Relaxed crystal structures

ZnIn2TeS3 (P3m1), relaxed in r2SCAN+rVV10:
{"group": "P3m1", "cell": {"a": 4.021, "c": 12.568}, "sites": [["In", "1a", 0, 0, 0.5], ["S", "1b", "1/3", "2/3", 0.5973], ["Zn", "1b", "1/3", "2/3", 0.7881], ["Te", "1a", 0, 0, 0.8724], ["S", "1c", "2/3", "1/3", 0.3853], ["In", "1c", "2/3", "1/3", 0.1883], ["S", "1b", "1/3", "2/3", 0.1133]]}

ZnIn2TeS3 (Pm), relaxed in r2SCAN+rVV10:
{"group": "Pm", "cell": {"a": 6.919, "b": 3.993, "c": 13.598, "beta": 109.62}, "sites": [["In", "1a", 0, 0, 0], ["In", "1b", 0.5001, 0.5, 0.0008], ["In", "1b", 0.3684, 0.5, 0.3012], ["In", "1b", 0.6276, 0.5, 0.6978], ["Zn", "1a", 0.1471, 0, 0.7112], ["Zn", "1a", 0.854, 0, 0.2864], ["Te", "1a", 0.243, 0, 0.4004], ["Te", "1b", 0.7772, 0.5, 0.3857], ["S", "1a", 0.7794, 0, 0.6423], ["S", "1b", 0.2521, 0.5, 0.6516], ["S", "1a", 0.2641, 0, 0.8971], ["S", "1a", 0.7382, 0, 0.1047], ["S", "1b", 0.233, 0.5, 0.1046], ["S", "1b", 0.7654, 0.5, 0.8963]]}

ZrTeS (P3m1), relaxed in r2SCAN+rVV10:
{"group": "P3m1", "cell": {"a": 3.832, "c": 6.36}, "sites": [["Zr", "1a", 0, 0, 0], ["Te", "1b", "1/3", "2/3", 0.2981], ["S", "1c", "2/3", "1/3", 0.7974]]}

Sr5Bi2Te2S6 (P-3m1), relaxed in r2SCAN+rVV10:
{"group": "P-3m1", "cell": {"a": 4.259, "c": 27.577}, "sites": [["Sr", "1a", 0, 0, 0], ["Sr", "2d", "1/3", "2/3", 0.1258], ["Sr", "2d", "1/3", "2/3", 0.7483], ["Bi", "2c", 0, 0, 0.3782], ["Te", "2d", "1/3", "2/3", 0.5577], ["S", "2c", 0, 0, 0.1887], ["S", "2d", "1/3", "2/3", 0.3132], ["S", "2d", "1/3", "2/3", 0.9371]]}

Sr3Pb2Bi2Te2S6 (P-3m1), relaxed in r2SCAN+rVV10:
{"group": "P-3m1", "cell": {"a": 4.245, "c": 27.468}, "sites": [["Sr", "1a", 0, 0, 0], ["Sr", "2d", "1/3", "2/3", 0.1267], ["Pb", "2d", "1/3", "2/3", 0.7476], ["Bi", "2c", 0, 0, 0.3777], ["Te", "2d", "1/3", "2/3", 0.5577], ["S", "2c", 0, 0, 0.1889], ["S", "2d", "1/3", "2/3", 0.3139], ["S", "2d", "1/3", "2/3", 0.9367]]}
